Relaxed structures: P3121 AlPO4(0001) on C2/c Nb2O5(100)

4 cells of AlPO4(0001) on 3 of Nb2O5(100), with [2-1-10] along [010]; the film is strained by −0.5% and −1.8% in the plane and +0.5% along its normal. The learned potential PET-MAD placed the film on the substrate, for up to three pairs of terminations. DFT then relaxed up to 6 Å on each side of the interface, with the rest of the substrate held and the rest of the film rigid, and the same atoms of each slab alone.

The interface (24 Al, 36 Nb, 186 O and 24 P atoms), relaxed in r2SCAN+rVV10:
270
Lattice="4.868 0 0 0 16.6342 0 0 0 53.76" pbc="T T F"
O 4.728 2.349 7.014
O 0.142 5.122 7.018
O 4.728 7.894 7.014
O 0.142 10.666 7.018
O 4.728 13.438 7.014
O 0.142 16.211 7.018
Nb 3.782 0.767 7.816
O 2.331 2.125 7.8
Nb 1.077 3.539 7.815
O 2.537 4.896 7.797
Nb 3.782 6.312 7.816
O 2.331 7.67 7.8
Nb 1.077 9.084 7.815
O 2.537 10.441 7.797
Nb 3.782 11.857 7.816
O 2.331 13.214 7.8
Nb 1.077 14.629 7.815
O 2.537 15.986 7.797
O 4.353 0.87 9.607
O 0.513 3.641 9.607
O 4.353 6.415 9.607
O 0.513 9.186 9.607
O 4.353 11.959 9.607
O 0.513 14.73 9.607
O 2.152 0.005 10.943
O 2.714 2.777 10.943
O 2.152 5.55 10.943
O 2.714 8.322 10.943
O 2.152 11.095 10.943
O 2.714 13.867 10.943
Nb 3.685 1.32 11.344
Nb 1.184 4.093 11.345
Nb 3.685 6.865 11.344
Nb 1.184 9.637 11.345
Nb 3.685 12.41 11.344
Nb 1.184 15.182 11.345
O 0.352 2.2 12.15
O 4.516 4.972 12.15
O 0.352 7.744 12.15
O 4.516 10.517 12.15
O 0.352 13.289 12.15
O 4.516 16.061 12.15
O 2.786 1.142 13.242
O 2.082 3.915 13.242
O 2.786 6.687 13.242
O 2.082 9.459 13.242
O 2.786 12.232 13.242
O 2.082 15.004 13.242
Nb 1.259 2.033 14.057
Nb 3.609 4.805 14.057
Nb 1.259 7.578 14.057
Nb 3.609 10.35 14.057
Nb 1.259 13.122 14.057
Nb 3.609 15.895 14.057
O 0.276 0.571 14.439
O 4.592 3.344 14.439
O 0.276 6.116 14.439
O 4.592 8.888 14.439
O 0.276 11.661 14.439
O 4.592 14.433 14.439
O 1.948 2.5 15.779
O 2.92 5.272 15.779
O 1.948 8.045 15.779
O 2.92 10.817 15.779
O 1.948 13.589 15.779
O 2.92 16.362 15.779
O 4.592 1.657 17.118
O 0.276 4.429 17.118
O 4.592 7.201 17.118
O 0.276 9.974 17.118
O 4.592 12.746 17.118
O 0.276 15.518 17.118
Nb 3.609 0.195 17.5
Nb 1.259 2.967 17.5
Nb 3.609 5.739 17.5
Nb 1.259 8.512 17.5
Nb 3.609 11.284 17.5
Nb 1.259 14.057 17.5
O 2.082 1.086 18.316
O 2.786 3.858 18.316
O 2.082 6.63 18.316
O 2.786 9.403 18.316
O 2.082 12.175 18.316
O 2.786 14.947 18.316
O 4.582 5.57 19.349
O 0.455 2.749 19.397
O 4.432 11.062 19.396
O 0.285 13.889 19.375
O 4.567 0.009 19.492
O 0.298 8.321 19.462
Nb 3.791 3.671 20.075
Nb 1.085 11.988 20.096
Nb 1.239 0.956 20.34
Nb 1.093 6.521 20.341
Nb 3.629 9.247 20.304
Nb 3.772 14.86 20.359
O 2.838 2.228 20.561
O 2.064 10.554 20.562
O 2.565 7.807 20.673
O 2.285 16.134 20.696
O 2.337 5.124 20.915
O 2.537 13.464 20.971
O 4.654 4.19 21.652
O 0.255 12.462 21.693
O 0.16 6.9 21.896
O 4.037 9.764 22.037
O 4.651 15.204 21.954
O 0.871 1.512 22.062
Nb 3.271 4.869 22.841
Nb 1.619 13.181 22.894
O 2.647 3.275 23.373
O 1.513 8.974 23.424
O 2.376 11.648 23.398
O 2.041 6.122 23.465
O 3.43 0.648 23.599
O 2.746 14.503 23.611
Nb 0.717 7.428 23.863
Nb 3.331 9.887 23.902
Nb 4.216 15.701 23.942
Nb 1.621 1.611 23.957
O 1.088 16.462 24.016
O 4.484 5.362 24.211
O 3.82 8.101 24.155
O 0.252 13.584 24.162
O 4.657 10.924 24.665
O 0.412 2.737 24.77
Al 4.514 12.509 25.422
Al 4.645 4.187 25.509
O 0.855 7.335 25.82
O 2.402 9.912 25.766
O 2.385 1.395 25.877
O 4.54 15.497 25.911
O 3.109 3.748 26.206
O 2.929 12.293 26.181
O 0.517 5.057 26.808
O 0.354 13.275 26.83
P 2.829 2.416 26.919
P 2.785 10.912 26.861
P 0.922 6.494 27.111
P 0.391 14.782 27.086
O 1.857 15.141 27.333
O 2.375 6.493 27.529
O 4.112 10.464 27.494
O 4.102 1.914 27.613
O 1.804 2.693 28.003
O 1.803 11.035 27.998
O 0.025 7.092 28.209
O 4.488 15.191 28.338
Al 0.305 2.563 28.826
Al 0.294 10.938 28.799
Al 2.822 15.196 28.82
Al 3.283 6.956 28.922
O 2.254 0.026 29.541
O 4.68 4.082 29.512
O 4.668 12.429 29.533
O 2.391 8.307 29.573
O 0.476 9.806 30.111
O 2.849 14.016 30.139
O 0.424 1.556 30.231
O 2.997 5.751 30.158
P 1.349 0.438 30.696
P 3.816 4.57 30.675
P 1.401 8.724 30.663
P 3.778 12.915 30.675
O 2.896 3.451 31.168
O 0.462 7.61 31.168
O 2.896 11.768 31.168
O 0.462 15.927 31.168
O 2.241 0.884 31.847
O 4.675 5.043 31.847
O 2.241 9.202 31.847
O 4.675 13.36 31.847
Al 2.881 2.345 32.516
Al 0.447 6.504 32.516
Al 2.881 10.662 32.516
Al 0.447 14.821 32.516
O 4.47 2.158 33.179
O 2.036 6.317 33.179
O 4.47 10.475 33.179
O 2.036 14.634 33.179
O 1.888 2.906 33.836
O 4.322 7.065 33.836
O 1.888 11.223 33.836
O 4.322 15.382 33.836
P 0.458 2.691 34.328
P 2.892 6.849 34.328
P 0.458 11.008 34.328
P 2.892 15.166 34.328
O 4.803 4.029 34.836
O 2.369 8.188 34.836
O 4.803 12.346 34.836
O 2.369 16.505 34.836
O 0.394 1.684 35.474
O 2.828 5.843 35.474
O 0.394 10.001 35.474
O 2.828 14.16 35.474
Al 1.377 0.433 36.154
Al 3.811 4.591 36.154
Al 1.377 8.75 36.154
Al 3.811 12.908 36.154
O 2.83 3.322 36.81
O 0.396 7.48 36.81
O 2.83 11.639 36.81
O 0.396 15.797 36.81
O 2.322 1.006 37.503
O 4.756 5.164 37.503
O 2.322 9.323 37.503
O 4.756 13.481 37.503
P 2.879 2.344 37.982
P 0.445 6.503 37.982
P 2.879 10.661 37.982
P 0.445 14.82 37.982
O 4.314 2.157 38.465
O 1.88 6.316 38.465
O 4.314 10.474 38.465
O 1.88 14.633 38.465
O 2.044 2.89 39.137
O 4.478 7.048 39.137
O 2.044 11.207 39.137
O 4.478 15.366 39.137
Al 0.45 2.683 39.792
Al 2.884 6.842 39.792
Al 0.45 11 39.792
Al 2.884 15.159 39.792
O 4.71 4.152 40.476
O 2.276 8.311 40.476
O 4.71 12.469 40.476
O 2.276 16.628 40.476
O 0.461 1.548 41.113
O 2.895 5.706 41.113
O 0.461 9.865 41.113
O 2.895 14.023 41.113
P 1.401 0.459 41.648
P 3.83 4.624 41.624
P 1.401 8.777 41.648
P 3.83 12.941 41.624
O 2.982 3.481 42.154
O 2.982 11.798 42.154
O 0.556 7.662 42.267
O 0.556 15.979 42.267
O 2.318 0.977 42.754
O 4.715 5.131 42.752
O 2.318 9.294 42.754
O 4.715 13.448 42.752
Al 2.928 2.411 43.51
Al 2.928 10.728 43.51
Al 0.445 6.491 43.605
Al 0.445 14.808 43.605
O 4.535 2.032 44.221
O 4.535 10.349 44.221
O 2.057 6.265 44.271
O 2.057 14.582 44.271
O 1.889 3.06 44.736
O 1.889 11.377 44.736
O 4.227 7.517 44.782
O 4.227 15.834 44.782
P 0.456 3.122 45.285
O 4.704 4.444 45.345
P 0.456 11.439 45.285
O 4.704 12.761 45.345
O 1.935 0.143 45.359
Al 0.271 0.668 45.386
P 2.702 7.093 45.405
O 1.935 8.46 45.359
Al 0.271 8.985 45.386
P 2.702 15.41 45.405
O 0.34 2.095 46.453
O 0.34 10.412 46.453
O 2.897 6.54 46.732
O 2.897 14.857 46.732

The strained slab of P3121 AlPO4(0001) alone (24 Al, 96 O and 24 P atoms), relaxed in r2SCAN+rVV10:
144
Lattice="4.868 0 0 0 16.6342 0 0 0 34.56" pbc="T T F"
O 0.442 6.841 6.711
O 0.442 15.159 6.712
O 2.762 2.955 6.991
O 2.761 11.273 6.992
P 0.261 6.275 8.031
P 0.261 14.592 8.032
O 2.265 0.606 8.11
Al 2.701 4.378 8.054
O 4.366 4.903 8.081
O 2.266 8.924 8.111
Al 2.701 12.696 8.054
O 4.366 13.221 8.081
P 2.887 1.928 8.157
P 2.888 10.246 8.157
O 1.796 5.848 8.645
O 1.796 14.165 8.646
O 4.323 1.991 8.698
O 4.324 10.308 8.699
O 2.102 3.019 9.229
O 4.496 7.089 9.184
O 2.102 11.336 9.23
O 4.496 15.406 9.184
Al 2.88 6.862 9.838
Al 2.88 15.179 9.838
Al 0.495 2.625 9.928
Al 0.495 10.942 9.929
O 4.768 4.058 10.699
O 2.303 8.222 10.704
O 4.768 12.375 10.699
O 2.303 16.54 10.704
O 2.975 5.669 11.154
O 2.975 13.986 11.155
O 0.528 1.529 11.263
O 0.528 9.846 11.263
P 1.384 0.4 11.81
P 3.824 4.565 11.787
P 1.384 8.717 11.81
P 3.824 12.882 11.787
O 2.889 3.458 12.296
O 0.455 7.616 12.296
O 2.889 11.775 12.296
O 0.455 15.933 12.296
O 2.234 0.891 12.976
O 4.668 5.049 12.976
O 2.234 9.208 12.976
O 4.668 13.366 12.976
Al 2.874 2.351 13.644
Al 0.44 6.51 13.644
Al 2.874 10.668 13.644
Al 0.44 14.827 13.644
O 4.463 2.164 14.307
O 2.029 6.323 14.307
O 4.463 10.481 14.307
O 2.029 14.64 14.307
O 1.881 2.912 14.964
O 4.315 7.071 14.964
O 1.881 11.229 14.964
O 4.315 15.388 14.964
P 0.451 2.697 15.456
P 2.885 6.855 15.456
P 0.451 11.014 15.456
P 2.885 15.172 15.456
O 4.796 4.035 15.964
O 2.362 8.194 15.964
O 4.796 12.352 15.964
O 2.362 16.511 15.964
O 0.386 1.69 16.602
O 2.821 5.849 16.602
O 0.386 10.007 16.602
O 2.821 14.166 16.602
Al 1.37 0.439 17.282
Al 3.804 4.597 17.282
Al 1.37 8.756 17.282
Al 3.804 12.914 17.282
O 2.823 3.328 17.938
O 0.389 7.486 17.938
O 2.823 11.645 17.938
O 0.389 15.803 17.938
O 2.315 1.012 18.631
O 4.749 5.17 18.631
O 2.315 9.329 18.631
O 4.749 13.488 18.631
P 2.872 2.35 19.11
P 0.438 6.509 19.11
P 2.872 10.667 19.11
P 0.438 14.826 19.11
O 4.307 2.163 19.593
O 1.873 6.322 19.593
O 4.307 10.48 19.593
O 1.873 14.639 19.593
O 2.037 2.896 20.265
O 4.471 7.055 20.265
O 2.037 11.213 20.265
O 4.471 15.372 20.265
Al 0.443 2.689 20.92
Al 2.877 6.848 20.92
Al 0.443 11.006 20.92
Al 2.877 15.165 20.92
O 2.268 0 21.604
O 4.702 4.158 21.604
O 2.268 8.317 21.604
O 4.702 12.476 21.604
O 0.454 1.554 22.241
O 2.888 5.712 22.241
O 0.454 9.871 22.241
O 2.888 14.029 22.241
P 1.394 0.466 22.776
P 3.823 4.63 22.752
P 1.394 8.783 22.776
P 3.823 12.947 22.752
O 2.975 3.487 23.282
O 2.975 11.804 23.282
O 0.549 7.668 23.395
O 0.549 15.985 23.395
O 2.311 0.983 23.883
O 4.708 5.137 23.88
O 2.311 9.3 23.883
O 4.708 13.454 23.88
Al 2.921 2.417 24.638
Al 2.921 10.735 24.638
Al 0.438 6.497 24.733
Al 0.438 14.814 24.733
O 4.528 2.038 25.349
O 4.528 10.355 25.349
O 2.05 6.271 25.399
O 2.05 14.588 25.399
O 1.882 3.066 25.864
O 4.219 7.523 25.91
O 1.882 11.383 25.864
O 4.219 15.84 25.91
P 0.449 3.128 26.413
P 0.449 11.445 26.413
O 1.927 0.149 26.487
Al 0.263 0.674 26.514
O 4.697 4.45 26.473
P 2.694 7.099 26.534
O 1.927 8.466 26.487
Al 0.263 8.991 26.514
O 4.697 12.767 26.473
P 2.694 15.416 26.534
O 0.333 2.101 27.581
O 0.333 10.418 27.581
O 2.889 6.546 27.86
O 2.889 14.863 27.86
